Relaxed structures from a DFT study of interstitial H in amorphous InGaZnO4 (cooled at 3 K/ps)

They can include metastable forms and reference structures, such as a clean host or a free molecule. Learned potentials proposed many of the starting structures, and made any amorphous part.

A periodic cell (24 Ga, 1 H, 24 In, 96 O and 24 Zn atoms, charge +1), relaxed in r2SCAN:
169
Lattice="12.9457 0 0 0 12.9457 0 0 0 12.9457" pbc="T T T"
Zn 3.483 4.902 0.027
In 11.073 8.331 0.033
O 2.296 6.329 0.096
Zn 3.371 7.961 0.08
O 5.505 1.168 0.263
Zn 1.047 2.445 0.302
O 5.226 7.84 0.346
O 12.435 6.661 0.471
Ga 4.644 12.449 0.724
O 5.16 4.345 0.826
O 9.462 7.402 0.845
In 2.207 10.45 0.76
Ga 9.721 0.584 0.924
Ga 12.029 4.857 0.945
Zn 12.351 11.535 1.045
Zn 7.118 2.216 1.332
O 12.075 9.582 1.308
In 6.318 5.937 1.442
O 7.638 10.024 1.456
In 4.219 2.454 1.553
Ga 9.465 3.757 1.598
Zn 5.776 9.363 1.611
O 4.288 10.748 1.575
O 10.803 12.37 1.809
In 1.162 6.832 1.942
O 2.379 8.619 1.928
Ga 8.613 8.553 1.965
O 1.143 11.67 2.044
O 3.779 0.456 2.14
O 0.868 1.933 2.117
O 9.068 1.937 2.144
O 7.888 4.547 2.07
O 0.574 4.877 2.169
O 10.972 4.33 2.402
O 7.073 7.645 2.366
Zn 1.927 0.454 2.645
O 5.978 2.314 2.837
Ga 1.206 3.44 3.084
O 3.086 3.489 3.092
O 3.028 6.312 3.051
Ga 11.788 9.17 3.06
O 9.874 9.064 3.278
O 12.751 7.651 3.387
Ga 3.267 8.094 3.499
O 4.911 8.895 3.549
O 5.698 5.655 3.553
Zn 4.439 10.896 3.561
Zn 10.982 12.144 3.667
Ga 3.978 4.943 3.814
Ga 5.797 0.909 3.971
Zn 1.027 11.275 4.016
O 5.906 12.025 4.033
In 7.675 4.732 4.109
O 12.17 10.652 4.068
Zn 9.243 1.711 4.24
Zn 11.366 4.351 4.293
In 6.456 7.661 4.367
O 1.296 0.239 4.608
O 0.117 3.392 4.597
O 8.407 6.655 4.594
O 2.876 10.946 4.74
O 9.485 3.595 4.833
Ga 9.278 9.661 4.929
O 11.009 0.746 4.973
O 7.498 1.066 4.957
O 4.315 1.317 5.006
O 2.302 8.023 5.029
O 9.412 11.516 5.027
In 0.342 7.114 5.316
O 7.449 9.523 5.287
Zn 7.339 11.835 5.294
O 11.372 5.983 5.418
In 0.136 1.642 5.641
O 3.973 4.465 5.6
Ga 9.744 6.766 5.842
O 6.913 4.132 5.86
In 3.024 12.832 5.912
Ga 3.84 2.717 6.139
O 10 8.575 6.215
Zn 6.819 2.251 6.349
O 5.941 7.222 6.33
Ga 10.476 12.444 6.314
In 2.165 9.608 6.365
O 0.278 8.73 6.606
O 2.225 1.977 6.684
Ga 9.351 3.849 6.713
O 0.85 5.748 6.826
In 5.51 5.238 6.916
O 11.623 11.226 7.004
O 11.125 3.598 7.244
O 9.112 5.63 7.192
In 7.089 8.705 7.203
O 1.866 11.503 7.208
O 7.542 12.049 7.258
H 8.034 12.884 7.331
O 5.208 2.577 7.419
Zn 11.961 5.344 7.356
O 8.305 2.612 7.586
O 12.829 1.115 7.701
In 11.534 9.156 7.686
O 4.274 12.884 7.674
O 9.947 0.481 7.754
O 3.193 8.461 7.797
In 2.128 6.635 8.104
O 11.377 7.059 8.245
O 5.764 9.865 8.248
Zn 11.12 2.007 8.34
O 3.849 5.513 8.262
In 0.069 11.967 8.354
In 1.652 1.823 8.742
Zn 3.142 11.791 8.729
O 8.145 8.12 8.816
Ga 4.96 1.336 8.879
O 6.459 5.394 8.852
Zn 6.535 11.512 8.863
In 8.412 6.048 9.138
Ga 4.437 8.909 9.057
Ga 7.785 2.752 9.311
O 10.343 9.871 9.272
O 0.239 10.065 9.292
In 9.505 12.409 9.5
Ga 4.872 5.745 9.74
O 1.611 12.69 9.662
O 3.437 1.777 9.754
O 1.377 3.527 9.903
O 3.546 10.3 9.944
O 8.738 4.158 10.041
Ga 11.298 6.963 10.035
O 1.922 7.357 9.999
O 5.646 12.796 9.987
O 6.161 2.414 10.052
O 11.499 12.442 10.103
O 11.407 2.623 10.203
Ga 8.839 9.229 10.208
Zn 1.759 9.316 10.241
O 8.074 11.105 10.169
O 8.634 1.282 10.27
O 5.042 7.572 10.267
O 12.442 5.61 10.485
Ga 12.734 3.819 10.742
O 9.588 6.943 10.721
In 11.779 10.42 10.848
Zn 3.104 3.173 10.958
Zn 4.586 11.457 11.086
O 4.47 4.677 11.151
O 12.132 8.242 11.153
Zn 11.87 0.947 11.348
In 9.625 2.935 11.51
O 7.482 8.93 11.514
Ga 1.525 12.595 11.525
In 6.833 0.84 11.568
In 0.817 6.85 11.653
Ga 6.238 7.664 11.731
O 0.747 1.24 11.803
Zn 6.198 4.024 11.919
O 9.966 9.93 11.945
O 7.002 6.002 12.226
O 2.021 9.024 12.182
O 0.265 11.355 12.213
Zn 8.969 6.092 12.408
O 5.891 11.57 12.448
O 3.096 12.064 12.382
O 7.629 2.817 12.504
In 7.926 10.818 12.504
O 12.832 3.849 12.579
O 10.68 1.59 12.708
O 2.895 3.031 12.905
O 10.036 4.517 12.916
O 8.326 12.839 12.901

A periodic cell (24 Ga, 1 H, 24 In, 96 O and 24 Zn atoms, charge +1), relaxed in HSE06:
169
Lattice="12.9457 0 0 0 12.9457 0 0 0 12.9457" pbc="T T T"
Zn 3.483 4.904 0.01
In 11.078 8.347 0.036
O 2.284 6.327 0.101
Zn 3.359 7.953 0.105
O 5.504 1.145 0.228
Zn 1.062 2.451 0.289
O 5.224 7.866 0.343
O 12.437 6.661 0.486
Ga 4.634 12.441 0.716
O 5.154 4.377 0.843
O 9.47 7.425 0.831
In 2.226 10.447 0.787
Ga 9.715 0.576 0.907
Ga 12.037 4.856 0.957
Zn 12.347 11.518 1.047
Zn 7.124 2.089 1.297
O 12.054 9.576 1.327
O 7.645 10.016 1.432
In 4.226 2.458 1.538
In 6.334 5.941 1.471
Ga 9.444 3.762 1.595
Zn 5.774 9.386 1.594
O 4.273 10.758 1.601
O 10.797 12.38 1.803
O 2.377 8.608 1.94
In 1.158 6.83 1.957
Ga 8.617 8.558 1.963
O 1.144 11.66 2.043
O 3.765 0.474 2.097
O 0.89 1.947 2.108
O 9.061 1.937 2.122
O 7.904 4.585 2.107
O 0.567 4.883 2.192
O 10.964 4.321 2.388
O 7.086 7.648 2.378
Zn 1.923 0.453 2.634
O 5.975 2.267 2.792
Ga 1.22 3.441 3.083
O 3.098 3.503 3.073
O 3.008 6.315 3.084
Ga 11.779 9.165 3.076
O 9.865 9.066 3.287
O 12.761 7.659 3.404
Ga 3.266 8.093 3.51
O 5.695 5.67 3.559
O 4.911 8.888 3.551
Zn 4.449 10.885 3.591
Zn 10.968 12.136 3.662
Ga 3.98 4.949 3.817
Ga 5.79 0.908 3.972
Zn 1.028 11.279 4.018
O 5.914 12.028 4.035
In 7.692 4.763 4.132
O 12.168 10.654 4.062
Zn 9.241 1.725 4.233
Zn 11.388 4.358 4.275
In 6.459 7.671 4.365
O 1.304 0.238 4.61
O 0.126 3.366 4.59
O 8.41 6.669 4.622
O 9.49 3.604 4.839
O 2.879 10.95 4.764
O 7.492 1.083 4.941
Ga 9.274 9.65 4.944
O 11.006 0.734 4.974
O 4.301 1.305 4.994
O 2.3 8.053 5.034
O 9.409 11.504 5.043
In 0.356 7.143 5.33
O 7.456 9.496 5.315
Zn 7.352 11.863 5.294
O 11.394 5.985 5.414
In 0.15 1.629 5.636
O 3.963 4.454 5.597
O 6.872 4.148 5.838
Ga 9.768 6.768 5.844
In 3.021 12.827 5.919
Ga 3.841 2.705 6.131
O 10.044 8.57 6.198
Zn 6.837 2.276 6.342
O 5.921 7.221 6.311
Ga 10.48 12.442 6.318
In 2.17 9.612 6.384
O 0.279 8.76 6.601
O 2.228 1.967 6.685
Ga 9.401 3.852 6.715
O 0.874 5.79 6.833
In 5.49 5.249 6.901
O 11.609 11.228 7.034
O 9.14 5.626 7.19
In 7.052 8.682 7.209
O 1.856 11.503 7.21
O 11.158 3.602 7.251
O 7.518 12.086 7.253
H 8.059 12.883 7.342
O 5.205 2.546 7.394
Zn 11.991 5.355 7.351
O 8.321 2.644 7.573
O 12.837 1.105 7.688
In 11.54 9.149 7.686
O 4.269 12.86 7.669
O 9.938 0.482 7.751
O 3.191 8.461 7.808
In 2.142 6.642 8.13
Zn 11.14 2.006 8.338
O 3.857 5.527 8.27
O 11.407 7.059 8.252
O 5.763 9.848 8.267
In 0.068 11.96 8.359
In 1.65 1.818 8.734
Zn 3.122 11.79 8.735
O 6.465 5.413 8.822
O 8.148 8.112 8.791
Ga 4.956 1.311 8.853
Zn 6.542 11.505 8.855
In 8.418 6.044 9.117
Ga 4.428 8.909 9.073
Ga 7.785 2.759 9.292
O 10.367 9.802 9.287
O 0.239 10.077 9.311
In 9.503 12.451 9.512
O 3.438 1.775 9.72
Ga 4.897 5.744 9.737
O 1.595 12.698 9.666
O 1.363 3.497 9.91
O 3.538 10.297 9.945
O 6.166 2.365 9.991
O 8.715 4.159 10.041
Ga 11.305 6.967 10.038
O 1.908 7.359 10.016
O 5.634 12.768 9.996
O 8.104 11.113 10.141
O 11.484 12.439 10.094
O 11.399 2.635 10.207
Ga 8.834 9.228 10.185
O 8.63 1.296 10.265
O 5.051 7.568 10.271
Zn 1.751 9.319 10.269
O 12.448 5.614 10.502
O 9.588 6.917 10.696
Ga 12.729 3.822 10.751
In 11.761 10.419 10.84
Zn 3.126 3.16 10.938
O 4.494 4.671 11.142
Zn 4.576 11.448 11.101
O 12.13 8.236 11.17
Zn 11.869 0.954 11.34
In 6.817 0.861 11.53
In 9.607 2.942 11.506
O 7.48 8.943 11.485
Ga 1.504 12.575 11.53
In 0.808 6.851 11.667
Ga 6.238 7.681 11.742
O 0.737 1.217 11.824
O 9.966 9.941 11.948
Zn 6.209 4.072 11.986
O 2.026 9.044 12.209
O 0.225 11.357 12.199
O 7.003 6.029 12.259
Zn 8.978 6.105 12.401
O 3.077 12.049 12.385
O 7.609 2.813 12.491
In 7.92 10.821 12.491
O 5.87 11.51 12.475
O 12.82 3.846 12.587
O 10.645 1.575 12.674
O 2.914 3.033 12.888
O 10.006 4.504 12.912
O 8.292 12.848 12.901

A periodic cell (24 Ga, 24 In, 96 O and 24 Zn atoms), relaxed in r2SCAN:
168
Lattice="12.9457 0 0 0 12.9457 0 0 0 12.9457" pbc="T T T"
Zn 3.455 4.87 0.033
Zn 3.353 7.936 0.039
In 11.056 8.336 0.024
O 2.276 6.309 0.078
O 5.448 1.143 0.156
O 8.189 12.925 0.172
Zn 1.033 2.417 0.275
O 5.199 7.83 0.356
O 12.406 6.64 0.459
Ga 4.607 12.436 0.677
O 9.449 7.392 0.827
In 2.234 10.423 0.778
Ga 9.766 0.574 0.944
O 5.127 4.357 0.872
Ga 11.996 4.831 0.938
Zn 12.37 11.503 1.001
Zn 7.18 1.754 1.227
O 12.125 9.552 1.282
O 7.637 10.028 1.45
In 6.308 5.943 1.48
In 4.277 2.439 1.563
Ga 9.404 3.741 1.598
Zn 5.777 9.339 1.624
O 4.307 10.752 1.595
O 10.838 12.337 1.788
In 1.148 6.817 1.926
O 2.374 8.6 1.926
Ga 8.606 8.547 1.951
O 1.149 11.666 2.015
O 3.757 0.452 2.086
O 0.849 1.932 2.101
O 7.902 4.622 2.098
O 9.114 1.919 2.171
O 0.555 4.863 2.155
O 10.939 4.311 2.391
O 7.056 7.668 2.377
Zn 1.92 0.458 2.613
O 6.079 2.131 2.75
Ga 11.812 9.163 3.036
Ga 1.215 3.434 3.065
O 3.101 3.482 3.087
O 2.996 6.301 3.055
O 9.905 9.062 3.228
O 12.749 7.63 3.375
Ga 3.259 8.083 3.498
O 5.68 5.675 3.579
O 4.899 8.879 3.559
Zn 4.498 10.877 3.598
Zn 11.015 12.14 3.651
Ga 3.965 4.952 3.823
Ga 5.851 0.879 4.043
O 12.203 10.641 4.043
Zn 1.054 11.274 3.996
In 7.686 4.74 4.127
O 5.9 12.005 4.236
Zn 9.259 1.705 4.263
Zn 11.368 4.366 4.271
In 6.484 7.69 4.412
O 1.31 0.246 4.583
O 0.124 3.399 4.58
O 8.43 6.65 4.567
O 2.884 10.942 4.732
O 11.038 0.759 4.939
O 9.486 3.595 4.854
Ga 9.289 9.692 4.861
O 9.444 11.543 4.941
O 7.526 1.045 5.047
O 4.316 1.36 4.97
O 2.291 8.023 5.027
O 7.472 9.509 5.129
In 0.332 7.12 5.313
O 11.364 5.992 5.415
Zn 7.363 11.844 5.524
In 0.139 1.642 5.62
O 3.95 4.51 5.619
O 6.824 4.156 5.834
Ga 9.732 6.793 5.836
In 3.041 12.841 5.881
Ga 3.855 2.747 6.133
O 9.979 8.608 6.185
Ga 10.432 12.462 6.272
Zn 6.844 2.294 6.384
O 6.062 7.354 6.41
In 2.141 9.608 6.362
O 0.234 8.759 6.567
O 2.242 1.984 6.671
Ga 9.412 3.868 6.73
O 0.84 5.754 6.825
In 5.515 5.381 6.887
O 11.571 11.244 6.995
O 9.127 5.644 7.189
In 7.199 9.055 7.197
O 1.842 11.511 7.181
O 11.171 3.611 7.257
O 5.201 2.535 7.409
Zn 11.954 5.375 7.362
O 7.805 11.315 7.355
O 8.316 2.69 7.592
O 4.281 12.835 7.638
O 9.953 0.555 7.674
O 12.842 1.122 7.681
In 11.495 9.18 7.671
O 3.132 8.435 7.8
In 2.108 6.608 8.127
O 11.365 7.089 8.238
Zn 11.125 1.996 8.336
O 3.853 5.524 8.269
O 5.662 9.843 8.322
In 0.039 11.972 8.332
In 1.651 1.817 8.724
Zn 3.13 11.748 8.698
Ga 4.946 1.302 8.843
O 6.448 5.351 8.841
O 8.09 8.154 8.817
Zn 6.528 11.5 8.804
In 8.368 6.081 9.11
Ga 4.381 8.841 9.075
In 9.394 12.305 9.244
Ga 7.776 2.76 9.31
O 10.264 9.895 9.256
O 0.178 10.057 9.267
O 1.6 12.671 9.637
O 3.431 1.741 9.74
Ga 4.88 5.685 9.758
O 1.38 3.51 9.912
O 3.473 10.261 9.944
O 5.616 12.741 9.935
O 6.146 2.362 10.003
Ga 11.265 6.956 10.027
O 1.885 7.353 10.011
O 11.408 12.431 9.994
O 8.708 4.17 10.061
O 8.61 1.233 10.225
O 11.392 2.617 10.192
Ga 8.765 9.242 10.212
Zn 1.685 9.315 10.249
O 4.998 7.516 10.306
O 8.047 11.132 10.279
O 12.416 5.593 10.453
Ga 12.722 3.802 10.732
O 9.559 6.921 10.709
In 11.701 10.445 10.812
Zn 3.118 3.115 10.973
Zn 4.572 11.389 11.05
O 12.098 8.241 11.137
O 4.488 4.617 11.173
Zn 11.834 0.887 11.262
In 6.81 0.81 11.47
In 9.595 2.896 11.496
Ga 1.504 12.572 11.498
O 7.466 8.911 11.556
In 0.775 6.827 11.65
Ga 6.221 7.644 11.746
O 0.707 1.213 11.777
Zn 6.207 4.009 12.027
O 9.953 9.95 11.98
O 0.208 11.359 12.148
O 1.988 9.016 12.19
O 6.985 5.986 12.261
Zn 8.959 6.063 12.398
O 5.864 11.549 12.417
O 3.071 12.024 12.361
O 7.623 2.769 12.514
In 7.914 10.856 12.519
O 10.664 1.52 12.648
O 12.826 3.843 12.568
O 2.895 2.995 12.916
O 10.015 4.476 12.912

A periodic cell (24 Ga, 1 H, 24 In, 96 O and 24 Zn atoms, net moment 1 μB), relaxed in r2SCAN:
169
Lattice="12.9457 0 0 0 12.9457 0 0 0 12.9457" pbc="T T T"
O 10.035 4.495 0.009
Zn 3.464 4.888 0.051
O 2.279 6.316 0.107
Zn 3.363 7.939 0.06
In 11.117 8.392 0.133
O 5.455 1.155 0.197
O 8.22 12.928 0.221
Zn 1.024 2.427 0.287
O 5.216 7.862 0.333
O 12.42 6.643 0.518
Ga 4.618 12.434 0.675
O 9.474 7.405 0.808
In 2.212 10.421 0.78
O 5.137 4.34 0.856
Ga 9.796 0.571 0.988
Ga 12.003 4.836 0.972
Zn 12.338 11.462 0.996
Zn 7.193 1.8 1.275
O 12.302 9.514 1.383
In 6.349 5.89 1.473
O 7.641 10.007 1.453
In 4.268 2.441 1.564
Ga 9.422 3.741 1.63
Zn 5.787 9.334 1.618
O 4.316 10.746 1.565
O 10.886 12.364 1.849
Ga 8.619 8.531 1.947
In 1.16 6.816 1.961
O 2.396 8.596 1.95
O 1.154 11.67 2.032
O 3.771 0.448 2.11
O 0.844 1.927 2.109
O 7.908 4.583 2.147
O 9.135 1.917 2.21
O 0.571 4.853 2.181
O 10.957 4.296 2.429
O 7.075 7.626 2.355
Zn 1.924 0.456 2.604
O 6.066 2.183 2.781
Ga 1.212 3.418 3.088
O 3.1 3.456 3.114
O 3.002 6.289 3.099
Ga 11.863 9.143 3.11
O 9.941 9.035 3.223
O 12.76 7.585 3.436
Ga 3.271 8.075 3.524
O 5.682 5.626 3.589
O 4.915 8.87 3.553
Zn 4.484 10.872 3.565
Zn 11.062 12.117 3.697
Ga 3.96 4.925 3.852
Ga 5.841 0.898 4.035
Zn 1.077 11.268 3.99
O 12.232 10.617 4.132
O 5.908 12.015 4.126
In 7.64 4.637 4.175
Zn 9.276 1.69 4.275
Zn 11.37 4.349 4.308
In 6.487 7.624 4.376
O 1.311 0.243 4.592
O 0.126 3.371 4.61
O 8.403 6.56 4.591
O 2.904 10.939 4.753
O 9.483 3.563 4.899
Ga 9.31 9.635 4.862
O 9.46 11.495 4.942
O 11.035 0.721 4.999
O 7.536 1.032 5.026
O 4.355 1.328 5.059
O 2.295 8.027 5.051
O 7.485 9.447 5.065
Zn 7.415 11.819 5.325
In 0.345 7.085 5.362
O 11.364 5.958 5.457
In 0.12 1.611 5.641
O 3.926 4.48 5.651
O 6.742 3.99 5.849
Ga 9.72 6.75 5.84
In 3.02 12.823 5.898
Ga 3.852 2.727 6.188
O 10.004 8.56 6.18
Ga 10.387 12.426 6.315
O 5.996 7.32 6.371
In 2.128 9.606 6.38
Zn 6.837 2.134 6.521
O 0.242 8.725 6.624
O 2.254 1.925 6.726
Ga 9.406 3.839 6.767
In 5.518 5.332 6.897
O 0.85 5.726 6.869
In 7.05 9.071 7.12
O 11.47 11.196 7.099
O 9.086 5.615 7.192
O 7.676 11.285 7.194
O 1.794 11.515 7.193
O 11.165 3.594 7.287
Zn 11.957 5.354 7.41
H 6.778 0.46 7.504
O 5.16 2.536 7.517
O 9.897 0.561 7.689
O 12.811 1.1 7.702
O 8.288 2.722 7.683
In 11.487 9.123 7.713
O 4.289 12.74 7.676
O 3.114 8.462 7.841
In 2.106 6.622 8.162
Zn 6.091 11.858 8.151
O 3.862 5.554 8.278
O 11.356 7.042 8.267
O 5.59 9.958 8.274
Zn 11.113 1.99 8.364
In 12.93 11.955 8.372
O 7.952 8.138 8.713
Zn 3.04 11.728 8.739
In 1.606 1.808 8.768
O 6.447 5.303 8.855
Ga 4.943 1.384 8.993
In 8.357 6.076 9.104
Ga 4.38 8.894 9.091
O 0.154 10.059 9.318
In 9.315 12.464 9.344
Ga 7.718 2.837 9.392
O 10.305 9.607 9.413
O 1.557 12.677 9.655
O 3.379 1.729 9.814
Ga 4.886 5.724 9.766
O 1.343 3.531 9.909
O 5.667 12.78 9.893
O 1.879 7.351 10.048
Ga 8.597 9.265 10.029
O 3.473 10.282 9.995
O 11.362 12.428 10.016
O 8.7 4.197 10.134
Ga 11.23 7.014 10.066
O 6.114 2.448 10.169
O 11.378 2.612 10.219
O 8.563 1.293 10.289
O 5.062 7.562 10.28
Zn 1.666 9.315 10.291
O 8.182 11.123 10.343
O 12.374 5.62 10.498
Ga 12.689 3.831 10.749
O 9.51 6.896 10.679
In 11.66 10.448 10.872
Zn 3.066 3.176 10.984
Zn 4.665 11.413 11.011
O 4.451 4.663 11.173
O 12.088 8.241 11.213
Zn 11.842 0.88 11.291
In 6.819 0.756 11.543
O 7.557 8.905 11.548
Ga 1.529 12.584 11.529
In 9.599 2.913 11.552
In 0.759 6.825 11.688
O 0.718 1.226 11.776
Ga 6.266 7.663 11.755
Zn 6.187 3.962 11.987
O 1.983 9.003 12.214
O 0.247 11.363 12.172
O 6.992 5.987 12.265
Zn 8.978 6.073 12.383
O 10.181 10.206 12.37
O 5.944 11.614 12.39
O 3.106 12.032 12.358
In 8.056 10.852 12.547
O 7.647 2.787 12.576
O 12.824 3.855 12.585
O 10.678 1.519 12.677
O 2.884 3.013 12.93

A periodic cell (24 Ga, 1 H, 24 In, 96 O and 24 Zn atoms, net moment 1 μB), relaxed in HSE06:
169
Lattice="12.9457 0 0 0 12.9457 0 0 0 12.9457" pbc="T T T"
O 10.001 4.485 0.005
Zn 3.464 4.9 0.029
O 2.268 6.323 0.12
Zn 3.355 7.94 0.11
In 11.11 8.398 0.13
O 5.426 1.153 0.16
O 8.202 12.933 0.206
Zn 1.036 2.448 0.304
O 5.222 7.881 0.327
O 12.424 6.651 0.524
Ga 4.604 12.44 0.675
O 9.482 7.432 0.836
In 2.2 10.429 0.781
O 5.131 4.367 0.857
Ga 9.771 0.574 0.985
Ga 12.012 4.847 0.985
Zn 12.329 11.464 1.033
Zn 7.176 1.785 1.243
O 12.227 9.521 1.414
O 7.641 10.017 1.446
In 4.253 2.452 1.533
In 6.345 5.906 1.474
Ga 9.418 3.755 1.634
Zn 5.776 9.373 1.585
O 4.282 10.751 1.555
O 10.854 12.373 1.857
In 1.144 6.818 1.98
O 2.375 8.595 1.952
Ga 8.616 8.554 1.965
O 1.149 11.657 2.044
O 3.76 0.465 2.088
O 0.861 1.938 2.123
O 9.116 1.937 2.187
O 7.922 4.631 2.154
O 0.566 4.861 2.198
O 10.947 4.324 2.426
O 7.082 7.637 2.365
Zn 1.917 0.451 2.616
O 6.03 2.176 2.727
Ga 1.218 3.426 3.099
O 3.103 3.475 3.087
O 2.984 6.3 3.12
Ga 11.817 9.136 3.139
O 9.89 9.048 3.287
O 12.749 7.598 3.456
Ga 3.248 8.083 3.529
O 4.894 8.881 3.539
O 5.677 5.654 3.565
Zn 4.431 10.876 3.553
Zn 11.01 12.105 3.706
Ga 3.964 4.933 3.834
Ga 5.79 0.889 3.968
Zn 1.044 11.262 4
O 5.902 12.009 4.006
O 12.193 10.619 4.141
Zn 9.238 1.719 4.248
In 7.686 4.753 4.169
Zn 11.381 4.352 4.306
In 6.437 7.651 4.34
O 1.296 0.229 4.598
O 0.126 3.358 4.613
O 8.387 6.667 4.657
O 2.884 10.933 4.771
O 9.471 3.591 4.887
Ga 9.282 9.616 4.944
O 11.008 0.712 5.01
O 7.485 1.06 4.957
O 4.314 1.284 5.014
O 9.42 11.476 5.025
O 2.276 8.051 5.051
Zn 7.391 11.822 5.187
O 7.447 9.491 5.264
In 0.348 7.105 5.377
O 11.37 5.964 5.464
In 0.109 1.594 5.627
O 3.926 4.431 5.62
O 6.792 4.119 5.832
Ga 9.745 6.752 5.883
In 2.994 12.805 5.901
Ga 3.828 2.681 6.147
O 10.015 8.556 6.236
O 5.859 7.221 6.282
Ga 10.438 12.425 6.34
Zn 6.822 2.259 6.352
In 2.131 9.602 6.401
O 0.252 8.727 6.65
O 2.24 1.901 6.715
Ga 9.389 3.83 6.76
In 5.454 5.263 6.908
O 0.856 5.752 6.878
O 11.503 11.189 7.118
O 9.094 5.604 7.21
In 6.986 8.702 7.15
O 1.796 11.508 7.206
O 7.512 11.995 7.176
O 11.136 3.593 7.302
H 7.968 12.842 7.284
O 5.185 2.487 7.425
Zn 11.967 5.344 7.407
O 8.27 2.647 7.61
O 12.798 1.093 7.693
In 11.511 9.118 7.748
O 4.297 12.744 7.664
O 9.876 0.488 7.751
O 3.146 8.45 7.831
In 2.111 6.626 8.173
O 5.703 9.844 8.235
O 3.839 5.525 8.298
O 11.371 7.039 8.292
Zn 5.946 11.745 8.279
Zn 11.113 1.986 8.367
In 0.003 11.954 8.386
In 1.583 1.826 8.747
O 8.031 8.082 8.748
O 6.439 5.37 8.827
Zn 3.02 11.777 8.75
Ga 4.934 1.389 8.941
In 8.384 6.011 9.138
Ga 4.397 8.89 9.085
Ga 7.745 2.757 9.335
O 0.175 10.07 9.342
O 10.316 9.656 9.416
In 9.425 12.456 9.502
O 3.375 1.771 9.737
O 1.55 12.702 9.673
Ga 4.889 5.732 9.764
O 1.32 3.508 9.92
O 5.627 12.791 9.911
O 1.883 7.359 10.047
Ga 8.627 9.27 10.047
O 3.522 10.295 9.951
O 6.127 2.415 10.077
O 8.704 4.128 10.071
Ga 11.25 6.982 10.086
O 11.434 12.43 10.075
O 11.368 2.621 10.233
O 8.565 1.269 10.301
O 5.074 7.567 10.273
Zn 1.705 9.32 10.29
O 8.162 11.118 10.317
O 12.417 5.624 10.526
O 9.538 6.837 10.696
Ga 12.683 3.832 10.771
In 11.7 10.434 10.897
Zn 3.069 3.17 10.961
Zn 4.636 11.429 11.054
O 4.464 4.66 11.161
O 12.085 8.236 11.224
Zn 11.863 0.93 11.33
In 6.787 0.777 11.524
O 7.566 8.901 11.54
Ga 1.512 12.577 11.545
In 9.572 2.917 11.556
In 0.775 6.855 11.699
O 0.73 1.215 11.827
Ga 6.268 7.671 11.755
Zn 6.186 4.003 12.009
O 2.008 9.021 12.216
O 0.256 11.347 12.208
O 6.995 6.003 12.276
O 10.16 10.192 12.328
Zn 8.981 6.096 12.426
O 5.936 11.597 12.414
O 3.097 12.029 12.355
O 7.61 2.779 12.536
In 8.036 10.858 12.54
O 12.789 3.838 12.605
O 10.635 1.519 12.67
O 2.887 3.03 12.908
